Crystal record: La4BiS7 (P-4m2)

This crystal was modelled from La4AsTe7 (P-4m2; itself a constructed crystal) by replacing Te by S, then replacing As by Bi.

How was it computed?
We optimised the atoms and lattice with plane-wave r2SCAN in our DFT code, keeping the symmetry. We then ran GAM (VASP) on the result. For comparison we relaxed it with PBEsol (our DFT code) and the machine-learned potential SevenNet-0.

Computing times, on virtual CPUs of a shared Intel Xeon server
Method | k-points | One run
r2SCAN (our DFT code) | 8×8×2 | 3.7 min on 1 CPU
r2SCAN (VASP) | 8×8×2 | not given
PBEsol (our DFT code) | 8×8×2 | 2.3 min on 1 CPU
GAM (VASP) | 8×8×2 | not given
r2SCAN+SOC (our DFT code) | 8×8×2 | 6.5 min on 2 CPUs
HSE06 (our DFT code) | 8×8×2 | 2.9 min on 6 CPUs
HISS (our DFT code) | 8×8×2 | 3.8 min on 6 CPUs
SevenNet-0 | n/a | under 1 s on 1 CPU
One run is the wall time to compute the 12-atom cell from scratch, at fixed geometry with those k-points, plus any analysis of its bands, orbitals and charges, which differs between methods.

A machine-learned potential finds that this structure, once disturbed, distorts and gains at least 33 meV per atom. The formation energy's elemental references include the S8 molecule. GAM is a nonseparable gradient functional of the Minnesota family, made for molecules, including those with transition metals. The density of states is a broadened average over interpolated bands, and can be 20% or more from the value at the Fermi level itself.

Where are the atoms?
The crystal is tetragonal (P-4m2). Its primitive cell in extended XYZ format, in Å:
12
Lattice="4.1137 0 0 0 4.1137 0 0 0 17.2042" pbc="T T T"
Bi 0 0 0
S 2.057 2.057 0
S 2.057 2.057 8.602
S 0 0 8.602
S 0 2.057 5.632
S 2.057 0 11.572
S 0 2.057 13.869
S 2.057 0 3.335
La 0 2.057 2.789
La 2.057 0 14.415
La 0 2.057 10.77
La 2.057 0 6.435

What is known of its stability?
At 0 K, SevenNet-0 finds it unstable, with imaginary vibration in a supercell of 48 atoms (down to 132i cm⁻¹).

What does the calculation predict?
Formation energy (eV/atom): r2SCAN gives −2.005, PBEsol gives −1.811, SevenNet-0 gives −1.721
Volume per atom (Å³): r2SCAN gives 24.26, PBEsol gives 23.10, SevenNet-0 gives 24.58
Density of states within 0.4 eV of E_F (states/eV per atom): r2SCAN gives 0.22, PBEsol gives 0.23, GAM gives 0.32

It has no band gap in r2SCAN, and the states at the Fermi level are mainly S p and Bi p. It has none in HSE06 or HISS either.